Relaxed structures from a DFT study of a Si vacancy near the interface of SiO2 on Si0.75Ge0.25(001) strained to Si

They can include metastable forms and reference structures, such as a clean host or a free molecule. Learned potentials proposed many of the starting structures, and made any amorphous part.

A periodic cell (Ge20H6O69Si112, charge +1, net moment 1 μB), relaxed in HSE06:
207
Lattice="10.8886 0 0 0 10.8886 0 0.5327 0.1803 30.2467" pbc="T T T"
O 2.817 8.155 0.192
O 8.354 2.653 0.321
Si 3.939 9.275 0.64
Si 4.409 4.096 0.652
Si 1.678 7.063 0.656
Si 1.254 1.262 0.777
Si 7.292 1.512 0.847
Si 7.475 7.325 0.778
Si 9.139 9.083 0.78
Si 9.473 3.659 0.992
Si 2.807 5.364 1.899
Si 5.582 8.159 1.935
Si 2.853 0.064 1.986
Si 8.344 5.476 2.01
Si 0.064 8.187 2.018
Si 5.693 2.744 2.067
Si 8.354 10.801 2.218
Si 10.894 2.373 2.416
Si 4.196 6.759 3.248
Si 4.225 1.414 3.345
Si 1.467 4.01 3.339
Si 7.026 4.096 3.402
Si 9.682 6.791 3.408
Ge 1.507 9.55 3.371
Si 6.81 9.522 3.394
Si 9.711 0.903 3.91
Si 2.877 2.765 4.717
Si 2.903 8.149 4.743
Si 8.295 8.233 4.68
Si 8.342 2.681 4.819
Ge 0.136 5.396 4.765
Ge 5.571 5.455 4.761
Ge 5.505 10.909 4.789
Si 9.627 9.807 5.847
Ge 1.46 1.351 6.031
Si 4.169 4.124 6.149
Ge 1.496 6.847 6.135
Ge 6.965 6.882 6.146
Ge 6.869 1.447 6.193
Si 9.647 4.061 6.177
Si 4.171 9.517 6.165
Si 10.977 8.37 7.327
Si 8.295 0.056 7.477
Si 11.006 2.712 7.509
Si 2.847 5.48 7.541
Si 8.309 5.462 7.505
Si 5.552 8.213 7.533
Si 2.806 10.892 7.483
Si 5.513 2.82 7.55
Si 9.65 6.932 8.744
Si 4.143 1.429 8.827
Si 1.449 9.555 8.837
Si 6.938 9.569 8.847
Si 9.622 1.4 8.883
Si 1.501 4.078 8.853
Si 6.942 4.128 8.882
Si 4.192 6.859 8.897
Ge 5.517 0.064 10.205
Si 2.857 2.769 10.25
Ge 10.986 5.495 10.162
Si 2.821 8.236 10.231
Si 8.295 8.204 10.177
Si 8.286 2.781 10.261
Ge 5.559 5.471 10.276
Ge 10.976 10.893 10.262
Si 9.644 4.139 11.626
Ge 1.497 6.823 11.634
Si 9.584 9.505 11.615
Si 4.15 9.607 11.624
Ge 1.512 1.401 11.65
Ge 6.872 1.451 11.669
Si 4.202 4.093 11.666
Ge 6.97 6.874 11.658
Si 5.535 8.277 12.948
Si 11.016 2.778 12.982
Si 2.896 5.463 13.03
Si 10.921 8.137 12.976
Si 8.205 10.849 12.952
Si 5.514 2.809 13.134
Si 8.321 5.468 13.051
Si 2.848 10.935 13.094
Si 9.591 1.338 14.191
Si 4.253 6.922 14.329
Si 1.411 9.466 14.281
Si 1.536 4.087 14.359
Si 6.853 9.555 14.394
Si 4.162 1.441 14.532
Si 6.96 4.17 14.456
Si 9.623 6.835 14.46
Si 10.871 10.792 15.536
Si 8.352 2.681 15.646
Si 2.794 8.187 15.665
Ge 11.071 5.438 15.76
Ge 5.755 5.773 15.802
Si 8.229 8.232 15.77
Si 2.99 2.997 15.905
Ge 5.554 10.935 15.881
O 1.024 0.906 16.299
Si 10.047 3.653 16.924
Si 4.188 4.623 17.036
Si 9.386 9.777 17.035
Si 7.281 1.195 17.107
Si 1.795 6.595 17.072
Si 3.942 9.622 17.084
Si 0.772 2.044 17.425
O 2.279 2.659 17.396
Ge 6.917 7.194 17.494
O 3.01 5.631 17.592
O 8.354 10.938 17.587
H 3.003 10.552 17.765
O 5.012 4.01 18.295
H 9.591 4.05 18.266
O 9.979 8.984 18.339
O 6.794 2.054 18.401
O 1.073 7.23 18.379
Si 5.318 8.577 18.62
O 11.166 1.296 18.766
Si 6.297 3.436 19.079
O 7.524 4.503 19.144
Si 10.615 7.708 19.12
O 9.568 6.46 19.177
Si 7.999 6.046 19.395
O 5.909 9.878 19.444
O 4.774 7.546 19.782
Si 10.899 1.298 20.357
O 5.8 3.135 20.567
O 11.046 8.198 20.594
O 9.315 1.237 20.739
O 0.65 2.657 20.91
Si 5.623 10.439 20.942
O 0.682 10.83 20.947
O 4.625 0.812 20.994
O 7.761 6.321 20.991
O 3.235 2.993 21.259
Si 4.694 2.364 21.449
Si 4.59 7.693 21.392
O 7.024 10.934 21.545
Si 10.917 9.481 21.566
O 1.591 5.003 21.663
Si 8.577 0.277 21.828
Si 1.765 3.382 21.812
O 3.074 7.275 21.751
O 4.935 9.231 21.78
O 9.333 9.737 21.802
O 5.567 6.73 22.237
Si 7.046 6.119 22.439
Si 2.337 6.103 22.582
O 6.969 4.561 22.889
O 5.214 2.53 22.973
O 0.751 9.193 22.97
O 8.719 0.926 23.292
O 1.497 2.853 23.312
O 3.452 5.263 23.399
O 7.776 6.92 23.647
O 1.339 6.747 23.666
Si 6.191 3.491 23.832
H 1.935 3.267 24.059
Si 0.672 8.125 24.17
O 10.043 7.813 24.553
Si 8.082 1.198 24.738
O 7.197 2.548 24.672
O 5.312 4.317 24.914
Si 3.914 5.112 24.926
Si 8.627 7.228 24.988
O 7.185 10.804 25.205
O 1.417 8.718 25.457
O 2.734 4.236 25.625
O 4.083 6.562 25.597
O 9.322 1.441 25.747
O 8.832 5.856 25.844
O 7.945 8.359 25.938
O 5.435 8.839 26.017
Si 6.886 9.556 26.196
H 2.865 10.649 26.207
O 0.761 2.673 26.426
Si 4.538 7.66 26.689
Si 2.154 9.458 26.681
Si 10.152 2.218 26.879
Si 2.037 3.539 26.9
O 9.349 3.582 27.251
Si 8.979 5.162 27.295
O 3.224 8.384 27.302
O 3.132 2.574 27.599
O 5.264 4.155 27.694
O 6.936 10.177 27.706
O 5.38 6.839 27.819
O 1.059 9.917 27.791
O 1.613 4.694 27.944
O 10.335 1.164 28.106
O 5.436 1.472 28.074
O 7.578 5.343 28.07
O 10.157 5.914 28.14
Si 4.569 2.814 28.29
Si 6.003 5.445 28.355
Si 6.18 0.218 28.786
Si 11.027 10.763 28.807
Si 0.585 5.423 28.943
O 9.925 9.769 29.475
O 1.366 6.672 29.622
H 7.73 7.278 29.592
O 5.08 10.199 29.569
O 7.249 0.829 29.835
O 4.378 3.125 29.873
O 5.761 5.356 29.968
O 1.012 0.363 30.075
O 11.028 4.356 30.077
H 2.275 2.526 30.168

A periodic cell (Ge20H6O69Si112), relaxed in HSE06:
207
Lattice="10.8886 0 0 0 10.8886 0 0.5327 0.1803 30.2467" pbc="T T T"
O 1.137 0.323 0.029
O 2.812 8.051 0.088
O 8.335 2.633 0.279
Si 3.994 9.119 0.46
Si 4.301 4.071 0.635
Si 1.628 7.026 0.608
Si 7.561 7.368 0.684
Si 7.217 1.521 0.774
Si 9.533 3.628 0.816
Si 9.255 9.165 0.795
H 3.313 10.225 1.192
Si 1.625 0.654 1.624
Si 2.764 5.39 1.882
Si 8.353 5.45 1.905
Si 5.626 8.129 1.863
Si 5.583 2.724 2.008
Si 0.073 8.138 2.009
Si 8.263 10.845 2.128
Si 0.163 2.489 2.21
Si 3.851 1.43 3.036
Si 4.15 6.824 3.21
Si 1.3 9.71 3.21
Si 6.897 4.173 3.312
Si 1.408 4.112 3.355
Si 9.594 6.8 3.37
Si 6.748 9.566 3.355
Si 9.535 1.339 3.535
Si 2.807 8.326 4.507
Ge 5.267 0.082 4.571
Si 2.802 2.788 4.67
Si 8.201 2.825 4.734
Ge 5.457 5.482 4.694
Si 8.189 8.215 4.677
Ge 10.926 5.451 4.765
Ge 10.892 10.846 4.852
Ge 6.767 1.427 6.03
Ge 1.474 6.936 6.02
Ge 1.446 1.425 6.116
Si 4.121 4.108 6.108
Ge 6.867 6.855 6.116
Si 4.076 9.558 6.071
Si 9.569 4.084 6.165
Si 9.497 9.489 6.173
Si 5.474 2.784 7.491
Si 10.937 2.752 7.523
Si 2.794 5.514 7.453
Si 8.23 5.461 7.503
Si 5.463 8.238 7.466
Si 10.936 8.191 7.485
Si 2.775 10.907 7.493
Si 8.158 10.929 7.459
Si 4.117 1.418 8.828
Si 9.536 1.396 8.85
Si 1.446 4.124 8.828
Si 9.593 6.825 8.843
Si 1.407 9.548 8.845
Si 6.835 9.572 8.845
Si 6.876 4.102 8.858
Si 4.128 6.872 8.851
Si 2.818 2.791 10.213
Ge 10.946 5.44 10.235
Ge 5.501 5.474 10.236
Si 2.783 8.235 10.233
Si 8.236 8.207 10.169
Ge 5.457 10.947 10.234
Ge 10.912 10.896 10.239
Si 8.232 2.775 10.253
Ge 1.469 1.409 11.619
Ge 1.462 6.824 11.644
Ge 6.92 6.864 11.643
Si 9.54 9.501 11.612
Si 4.104 9.596 11.645
Ge 6.836 1.443 11.676
Si 4.16 4.101 11.654
Si 9.599 4.091 11.661
Si 10.99 2.753 13.004
Si 2.868 5.467 13.039
Si 8.283 5.465 13.049
Si 10.893 8.143 12.983
Si 5.506 8.268 12.956
Si 8.18 10.852 12.959
Si 5.481 2.817 13.128
Si 2.801 10.942 13.088
Si 9.576 1.316 14.215
Si 4.233 6.918 14.344
Si 1.387 9.467 14.296
Si 1.513 4.083 14.369
Si 6.833 9.551 14.396
Si 4.131 1.445 14.526
Si 6.934 4.168 14.465
Si 9.6 6.825 14.46
Si 10.857 10.782 15.565
Si 8.342 2.682 15.652
Si 2.792 8.2 15.684
Ge 11.054 5.437 15.777
Ge 5.739 5.775 15.822
Si 8.225 8.239 15.77
Si 2.979 3.002 15.913
Ge 5.537 10.944 15.873
O 1.018 0.888 16.332
Si 10.043 3.636 16.943
Si 7.267 1.198 17.106
Si 4.174 4.625 17.056
Si 1.788 6.604 17.079
Si 3.954 9.634 17.113
Si 9.373 9.778 17.056
O 2.275 2.656 17.409
Si 0.775 2.029 17.453
Ge 6.921 7.208 17.493
O 2.992 5.63 17.611
O 8.333 10.938 17.599
H 3.013 10.56 17.8
O 4.99 4.009 18.325
H 9.592 4.027 18.289
O 6.779 2.057 18.404
O 1.083 7.262 18.387
O 9.962 8.995 18.373
Si 5.366 8.616 18.646
O 11.212 1.281 18.814
Si 6.299 3.446 19.079
O 7.526 4.514 19.112
Si 10.622 7.72 19.134
O 9.592 6.458 19.164
Si 8.019 6.051 19.37
O 5.988 9.892 19.495
O 4.823 7.577 19.804
Si 10.977 1.282 20.409
O 5.856 3.156 20.588
O 11.058 8.193 20.618
O 9.397 1.237 20.81
O 0.753 2.642 20.94
O 4.715 0.818 21.05
O 7.809 6.31 20.973
Si 5.719 10.447 21
O 0.744 10.805 21.011
O 3.325 2.999 21.341
Si 4.663 7.7 21.416
Si 4.788 2.371 21.502
Si 10.969 9.453 21.624
O 7.109 10.954 21.633
O 1.647 5.003 21.747
O 3.147 7.275 21.774
O 5.027 9.23 21.826
Si 8.669 0.289 21.916
Si 1.842 3.378 21.867
O 9.394 9.734 21.884
O 5.637 6.715 22.238
Si 7.121 6.115 22.431
Si 2.452 6.097 22.632
O 7.087 4.561 22.904
O 5.364 2.516 23.009
O 0.797 9.126 23.026
O 8.888 0.949 23.372
O 1.557 2.822 23.35
O 3.604 5.223 23.359
O 7.851 6.952 23.612
O 1.56 6.764 23.797
Si 6.34 3.483 23.866
H 1.997 3.221 24.104
Si 0.762 8.091 24.264
O 10.162 7.619 24.591
O 7.361 2.56 24.719
Si 8.218 1.186 24.817
O 5.447 4.309 24.934
Si 4.037 5.081 24.896
Si 8.682 7.175 24.983
O 7.268 10.785 25.131
O 4.173 6.543 25.541
O 2.847 4.197 25.555
O 1.37 8.785 25.581
O 8.716 5.773 25.815
O 8.074 8.369 25.906
O 9.379 1.33 25.954
O 5.557 8.787 25.96
Si 6.984 9.545 26.14
H 3.044 10.602 26.061
O 0.771 2.749 26.277
Si 4.644 7.625 26.641
Si 2.307 9.504 26.695
Si 2.045 3.581 26.809
Si 10.285 2.212 26.971
O 3.344 8.367 27.242
O 9.414 3.553 27.288
Si 8.957 5.113 27.275
O 3.037 2.571 27.578
O 7.008 10.238 27.609
O 5.223 4.08 27.704
O 1.612 4.806 27.76
O 5.459 6.776 27.762
O 1.456 10.108 27.936
O 10.132 5.984 27.999
O 5.288 1.41 28.072
O 7.574 5.216 28.098
O 10.778 1.337 28.27
Si 4.457 2.774 28.309
Si 5.994 5.363 28.349
Si 6.161 0.191 28.698
Si 0.565 5.473 28.788
Si 0.642 10.971 29.038
O 5.163 10.011 29.391
O 1.322 6.674 29.547
H 7.761 7.338 29.502
O 10.355 10.031 29.646
O 7.189 0.878 29.726
O 10.968 4.335 29.817
O 4.162 3.125 29.866
O 5.682 5.313 29.941

A periodic cell (Ge40H12O138Si225, charge +2), relaxed in HSE06:
415
Lattice="10.8886 10.8886 0 -10.8886 10.8886 0 0.5327 0.1803 30.2467" pbc="T T T"
O -8.072 8.163 0.181
O 2.85 8.167 0.177
O -2.549 2.698 0.268
O -2.529 13.548 0.321
Si 1.696 7.075 0.602
Si -6.956 9.294 0.63
Si 3.974 9.28 0.636
Si -6.457 15.002 0.642
Si 4.41 14.978 0.628
Si 1.67 17.954 0.631
Si -9.606 12.138 0.698
Si -1.721 19.967 0.749
Si -1.432 3.764 0.846
Si -3.434 7.36 0.769
Si -1.753 9.102 0.758
Si 1.269 12.159 0.765
Si -3.595 12.409 0.842
Si 7.271 12.433 0.763
Si -3.397 18.213 0.778
Si -1.413 14.567 0.976
Si 2.839 5.401 1.876
Si -5.32 8.173 1.931
Si 2.82 16.264 1.86
Si -2.564 5.508 1.971
Si 0.06 8.175 1.974
Si 5.623 8.178 1.955
Si -8.068 10.904 1.968
Si 2.868 10.959 1.978
Si 5.704 13.647 2.043
Si -2.54 16.366 2.022
Si 0.106 19.072 1.982
Si 8.319 10.831 2.09
Si -5.203 13.624 2.068
Si 0.07 2.594 2.171
Si -2.527 10.805 2.214
Si 0.03 13.29 2.393
Si 4.223 6.772 3.244
Si 1.507 4.058 3.318
Si -9.416 9.541 3.346
Ge 1.545 9.49 3.303
Si -6.692 12.279 3.321
Si 4.266 12.288 3.331
Si 1.485 14.917 3.32
Si 4.193 17.647 3.26
Si -3.881 4.14 3.392
Si -1.202 6.789 3.382
Si -4.074 9.528 3.393
Si 6.886 9.539 3.405
Si -3.861 14.973 3.407
Si -1.174 17.683 3.395
Si 9.63 12.161 3.511
Si -1.167 11.837 3.87
Ge 0.149 5.407 4.75
Ge -5.326 5.468 4.725
Si 2.915 8.136 4.741
Si -8.019 8.163 4.655
Si -2.576 8.237 4.669
Si -8.018 13.64 4.715
Si 2.912 13.66 4.677
Si -2.572 19.069 4.72
Si -2.562 2.753 4.769
Ge -5.393 10.908 4.783
Ge 5.55 10.906 4.785
Si -2.546 13.56 4.824
Ge -5.327 16.317 4.76
Ge 0.157 16.285 4.766
Ge 0.134 21.706 4.836
Si -1.239 9.771 5.911
Si 4.165 4.097 6.145
Ge 1.513 6.832 6.142
Si -6.744 9.502 6.131
Si 4.21 9.504 6.143
Ge -3.935 17.731 6.147
Ge 1.537 17.719 6.131
Si -1.217 4.062 6.166
Ge -3.917 6.875 6.151
Ge -9.375 12.282 6.153
Ge -4.02 12.318 6.193
Ge 6.955 12.299 6.175
Ge 1.615 12.394 6.241
Si -1.239 14.956 6.166
Si 4.221 14.991 6.171
Si -1.266 20.369 6.188
Si 0.106 8.332 7.362
Si -2.562 5.451 7.498
Si -5.346 8.213 7.515
Si 5.56 8.19 7.545
Si 2.852 10.826 7.523
Si -8.047 10.872 7.529
Si -2.591 10.935 7.491
Si 8.308 10.884 7.547
Si 5.573 13.661 7.536
Si -2.589 16.315 7.525
Si 2.881 16.346 7.538
Si 0.116 19.042 7.529
Si 0.125 2.733 7.554
Si 2.858 5.457 7.552
Si 0.076 13.632 7.568
Si -5.381 13.682 7.56
Si -1.233 6.906 8.77
Si 4.182 12.311 8.844
Si 1.508 4.077 8.887
Si 4.197 6.84 8.907
Si -3.949 9.545 8.853
Si 1.459 9.522 8.872
Si 6.931 9.538 8.891
Si -6.724 12.282 8.863
Si -1.274 12.265 8.922
Si 9.639 12.269 8.91
Si -3.949 14.979 8.895
Si 1.539 14.965 8.886
Si 6.969 14.996 8.885
Si -1.242 17.686 8.87
Si 4.212 17.734 8.905
Si 1.477 20.403 8.878
Ge 0.112 5.484 10.197
Si -2.589 8.184 10.192
Ge -5.346 10.936 10.236
Ge 5.517 10.914 10.244
Si -2.593 19.05 10.222
Si 2.869 2.748 10.271
Ge 5.57 5.452 10.288
Si 2.833 8.204 10.265
Ge 0.103 10.876 10.285
Si -2.608 13.647 10.298
Si 2.878 13.628 10.27
Si 8.3 13.648 10.279
Ge 0.108 16.298 10.257
Ge 5.581 16.339 10.274
Si 2.849 19.096 10.267
Ge 0.109 21.755 10.282
Si -1.233 4.118 11.644
Si -1.294 9.484 11.629
Si 9.598 9.482 11.629
Si -6.714 9.583 11.648
Ge -3.908 6.847 11.675
Ge 1.502 6.804 11.671
Ge 6.97 6.839 11.694
Si 4.148 9.582 11.657
Ge -9.363 12.264 11.67
Ge -4.007 12.312 11.709
Ge 1.527 12.264 11.675
Ge 6.879 12.324 11.687
Si -6.674 14.963 11.679
Si -1.239 14.961 11.691
Si 4.224 14.968 11.675
Ge 1.517 17.685 11.668
Si 0.138 2.753 13
Si 0.04 8.124 13.004
Si 5.537 8.249 12.978
Si -5.338 8.252 12.973
Si -2.664 10.825 12.979
Si 8.216 10.825 12.964
Si 0.14 13.615 13.033
Si 0.042 19.005 12.998
Si -2.553 5.444 13.072
Si 2.909 5.435 13.055
Si -8.024 10.912 13.112
Si 2.854 10.908 13.126
Si -2.559 16.325 13.086
Si 2.914 16.32 13.058
Si -5.367 13.685 13.161
Si 5.523 13.681 13.155
Si -1.281 12.183 14.236
Si 9.598 12.206 14.203
Si 1.419 9.444 14.312
Si 4.264 17.787 14.348
Si 1.428 20.334 14.294
Si 1.547 4.058 14.381
Si 4.256 6.897 14.354
Si -4.016 9.531 14.412
Si 6.865 9.535 14.406
Si 1.551 14.943 14.388
Si -1.256 6.815 14.48
Si -6.719 12.313 14.549
Si -3.918 15.03 14.49
Si 6.973 15.037 14.476
Si -1.253 17.699 14.48
Si 4.17 12.314 14.55
Si 10.887 10.777 15.547
Si 0.004 10.765 15.582
Si 2.804 8.165 15.695
Si -2.517 13.542 15.678
Si 8.367 13.546 15.665
Si 2.806 19.057 15.685
Ge 0.197 5.418 15.778
Ge -5.119 5.759 15.822
Ge 5.765 5.758 15.828
Si -2.639 8.22 15.796
Si 8.246 8.22 15.786
Ge 0.199 16.305 15.783
Si 3.003 2.976 15.931
Ge -5.316 10.921 15.889
Ge 5.568 10.917 15.891
Si 3.006 13.864 15.937
O 1.044 0.91 16.282
O 1.055 11.792 16.302
Si -0.828 3.634 16.942
Si -0.821 14.52 16.953
Si 4.197 4.609 17.062
Si 1.802 6.576 17.097
Si -6.933 9.617 17.086
Si 3.956 9.613 17.097
Si -1.486 9.76 17.075
Si 9.403 9.766 17.051
Si -3.596 12.062 17.13
Si 7.29 12.064 17.121
Si 4.202 15.5 17.058
Si 1.807 17.468 17.092
Si 0.787 2.026 17.431
O 2.295 2.636 17.423
Si 0.796 12.912 17.445
O 2.303 13.528 17.432
Ge -3.96 7.184 17.506
Ge 6.93 7.186 17.504
O 3.015 5.609 17.619
O -2.527 10.916 17.618
O 8.366 10.922 17.602
O 3.022 16.503 17.613
H 3.018 10.547 17.773
H -7.873 10.55 17.762
H -1.282 4.025 18.286
O -5.871 14.879 18.319
H -1.274 14.914 18.296
O 5.021 14.883 18.317
O 1.081 7.217 18.4
O -0.908 8.965 18.382
O -4.087 12.926 18.418
O 6.801 12.924 18.412
O 1.089 18.11 18.397
O -0.895 19.861 18.355
Si -5.563 8.573 18.62
Si 5.335 8.573 18.628
O 0.285 1.254 18.757
O 0.296 12.142 18.772
O -3.35 4.484 19.144
Si -0.265 7.684 19.149
Si -4.578 14.31 19.095
Si 6.311 14.308 19.092
O -3.353 15.38 19.147
Si -0.261 18.584 19.136
O -1.308 6.434 19.191
O -1.306 17.334 19.18
Si -2.881 6.029 19.393
Si -2.876 16.924 19.393
O -4.971 9.867 19.451
O 5.924 9.873 19.453
O -6.136 7.544 19.768
O 4.782 7.542 19.784
Si 0.024 1.28 20.349
Si 0.025 12.156 20.362
O 0.166 8.169 20.626
O -5.065 14.008 20.585
O 5.823 14.009 20.583
O 0.16 19.074 20.613
O -1.56 12.096 20.737
O 9.33 12.113 20.733
O 0.67 2.647 20.879
O 0.664 13.522 20.902
O -3.138 6.317 20.98
Si -5.256 10.422 20.952
Si 5.638 10.433 20.952
O -10.191 10.818 20.95
O 0.697 10.804 20.962
O -6.247 11.689 21.01
O 4.637 11.694 21.004
O -3.121 17.211 20.983
O 3.248 13.879 21.246
O -7.638 13.871 21.253
Si -6.319 7.683 21.378
Si 4.596 7.689 21.394
Si -6.181 13.242 21.459
Si 4.703 13.247 21.454
O 1.606 4.993 21.642
Si 0.043 9.46 21.589
O -3.852 10.906 21.557
O 7.039 10.927 21.554
Si 0.044 20.363 21.579
O 3.077 7.276 21.746
O 1.587 15.876 21.656
O 3.051 18.162 21.734
Si 1.776 3.373 21.793
O -5.955 9.213 21.779
O 4.947 9.224 21.786
O -1.539 9.721 21.828
O 9.351 9.739 21.825
Si -2.299 11.147 21.836
Si 8.593 11.166 21.834
Si 1.775 14.257 21.803
O -5.351 6.697 22.204
O 5.571 6.72 22.232
Si -3.864 6.118 22.421
Si -3.836 17.003 22.43
Si 2.347 6.092 22.566
Si 2.328 16.984 22.57
O -3.916 4.564 22.89
O -3.901 15.443 22.872
O 0.77 9.175 22.992
O -5.67 13.42 22.985
O 5.212 13.421 22.98
O 0.779 20.08 22.978
O 1.494 2.843 23.288
O -2.158 11.821 23.288
O 8.732 11.838 23.286
O 1.515 13.723 23.301
O 3.476 5.257 23.369
O 3.457 16.156 23.38
O -3.16 6.963 23.611
O -3.11 17.809 23.634
O 1.353 6.72 23.664
O 1.335 17.623 23.662
Si -4.681 14.385 23.827
Si 6.192 14.385 23.834
H 1.95 3.236 24.036
H 1.943 14.146 24.048
Si 0.668 8.087 24.174
Si 0.681 19.006 24.172
O -0.856 7.762 24.511
O -0.844 18.707 24.533
Si -2.802 12.088 24.732
Si 8.089 12.095 24.733
O -3.676 13.445 24.67
O 7.195 13.44 24.675
Si 3.928 5.107 24.899
Si -2.292 7.23 24.947
O -5.547 15.231 24.903
O 5.311 15.216 24.909
Si 3.915 16.012 24.908
Si -2.255 18.116 24.971
O -3.709 10.809 25.183
O 7.199 10.801 25.18
O 1.376 8.662 25.489
O 1.414 19.583 25.471
O 2.757 4.198 25.567
O 4.063 6.555 25.586
O 2.727 15.139 25.596
O 4.083 17.462 25.581
O 9.324 12.344 25.747
O -2.146 5.831 25.768
O -1.569 12.319 25.753
O -2.045 16.741 25.82
O -2.928 8.374 25.913
O 7.95 8.354 25.923
O -5.441 8.839 26.012
O 5.44 8.824 25.966
H 2.836 10.628 26.13
Si 6.885 9.548 26.163
Si -3.994 9.563 26.182
H -8.008 10.633 26.166
O 0.773 2.679 26.424
O 0.762 13.56 26.383
Si -6.339 7.66 26.682
Si 4.541 7.659 26.662
Si 2.148 9.448 26.662
Si -8.72 9.456 26.674
Si -0.729 2.233 26.876
Si 2.055 3.552 26.866
Si -0.729 13.112 26.864
Si 2.027 14.438 26.866
O -1.516 3.613 27.229
Si -1.905 5.19 27.231
O -1.526 14.478 27.237
O -7.648 8.388 27.299
O 3.242 8.4 27.284
Si -1.901 16.058 27.276
O -7.745 13.486 27.588
O 3.125 13.491 27.574
O -3.934 10.195 27.687
O 6.914 10.165 27.673
O -5.61 15.049 27.68
O 5.305 15.033 27.672
O -5.491 6.827 27.798
O 5.386 6.844 27.794
O 1.085 9.935 27.791
O 1.091 20.837 27.785
O 1.654 4.762 27.854
O -0.687 6.021 27.942
O 1.588 15.584 27.904
O 5.377 12.333 27.99
O -3.303 16.241 28.046
O -3.273 5.365 28.072
O -0.528 12.074 28.102
O 10.336 12.06 28.099
O -5.448 12.367 28.078
O -0.735 16.821 28.123
Si -6.31 13.715 28.284
Si 4.571 13.705 28.251
Si -4.874 16.343 28.337
Si 6.033 16.329 28.34
Si 6.161 11.123 28.727
Si 0.595 5.523 28.797
Si 0.154 10.777 28.798
Si 11.014 10.755 28.793
Si -4.697 11.108 28.777
Si 0.585 16.324 28.916
O 9.919 9.723 29.42
O 1.391 6.729 29.542
O -0.958 9.786 29.455
H -3.166 7.307 29.58
O -5.782 10.183 29.551
O 5.104 10.218 29.573
O 1.395 17.556 29.574
H -3.162 18.148 29.599
O 7.227 11.819 29.713
O -3.626 11.722 29.828
O 4.4 14.001 29.84
O 0.04 4.469 29.878
O -6.501 14.039 29.865
H 2.362 2.358 29.957
O 5.778 16.235 29.95
O -5.106 16.257 29.952
O -9.957 11.222 30.114
O 1.018 11.255 30.08
H 2.3 13.412 30.148
O 0.135 15.263 30.057
